Relaxed crystal structures

K2MgGe4 (Fddd), relaxed in r2SCAN:
{"group": "Fddd", "origin": 1, "cell": {"a": 6.024, "b": 13.676, "c": 22.403}, "sites": [["K", "16g", 0, 0, 0.1744], ["Mg", "8a", 0, 0, 0], ["Ge", "32h", 0.3741, 0.0712, -0.0454]]}

K2MgGe4 (F-43m), relaxed in r2SCAN:
{"group": "F-43m", "cell": {"a": 9.472}, "sites": [["K", "4b", 0.5, 0.5, 0.5], ["K", "4d", 0.75, 0.75, 0.75], ["Mg", "4c", 0.25, 0.25, 0.25], ["Ge", "16e", 0.0931, 0.0931, 0.0931]]}

Cs2MgSn3Ge (R3m), relaxed in r2SCAN:
{"group": "R3m", "cell": {"a": 7.387, "c": 17.419}, "sites": [["Cs", "3a", 0, 0, 0.505], ["Cs", "3a", 0, 0, 0.7573], ["Mg", "3a", 0, 0, 0.2495], ["Ge", "3a", 0, 0, 0.0996], ["Sn", "9b", 0.1302, -0.1302, -0.0232]]}

Na2MgGe5 (I-42d), relaxed in r2SCAN:
{"group": "I-42d", "cell": {"a": 5.79, "c": 21.146}, "sites": [["Na", "8d", 0.8416, 0.25, 0.125], ["Mg", "4a", 0, 0, 0], ["Ge", "4b", 0, 0, 0.5], ["Ge", "16e", 0.3552, 0.1727, 0.069]]}

Cs2MgGe4 (P3m1), relaxed in r2SCAN:
{"group": "P3m1", "cell": {"a": 7.215, "c": 6.429}, "sites": [["Cs", "1c", "2/3", "1/3", 0.23], ["Cs", "1b", "1/3", "2/3", 0.5992], ["Mg", "1a", 0, 0, 0.764], ["Ge", "1a", 0, 0, 0.3711], ["Ge", "3d", 0.1293, -0.1293, 0.0853]]}

Li2MgGe5 (I-42d), relaxed in r2SCAN:
{"group": "I-42d", "cell": {"a": 5.596, "c": 21.244}, "sites": [["Li", "8d", 0.8285, 0.25, 0.125], ["Mg", "4a", 0, 0, 0], ["Ge", "4b", 0, 0, 0.5], ["Ge", "16e", 0.3499, 0.1719, 0.0708]]}

Na2MgSnGe4 (I-42d), relaxed in r2SCAN:
{"group": "I-42d", "cell": {"a": 5.905, "c": 21.753}, "sites": [["Na", "8d", 0.8438, 0.25, 0.125], ["Mg", "4a", 0, 0, 0], ["Sn", "4b", 0, 0, 0.5], ["Ge", "16e", 0.3488, 0.161, 0.0721]]}

Na2MgGe5 (P1), relaxed in r2SCAN:
{"group": "P1", "cell": {"a": 5.905, "b": 5.906, "c": 5.844, "alpha": 88.55, "beta": 90.97, "gamma": 119.22}, "sites": [["Mg", "1a", 0.235, 0.47, 0.25], ["Ge", "1a", 0.4839, 0.7549, 0.5883], ["Ge", "1a", 0.2049, 0.7532, 0.9043], ["Ge", "1a", 0.7231, 0.5103, 0.7431], ["Ge", "1a", 0.4429, 0.2093, 0.063], ["Ge", "1a", 0.7355, 0.2082, 0.4104], ["Na", "1a", 0.0557, 0.8745, 0.402], ["Na", "1a", 0.8916, 0.101, 0.8958]]}

CsRbMgGe4 (F-43m), relaxed in r2SCAN:
{"group": "F-43m", "cell": {"a": 9.613}, "sites": [["Cs", "4b", 0.5, 0.5, 0.5], ["Rb", "4d", 0.75, 0.75, 0.75], ["Mg", "4c", 0.25, 0.25, 0.25], ["Ge", "16e", 0.0921, 0.0921, 0.0921]]}
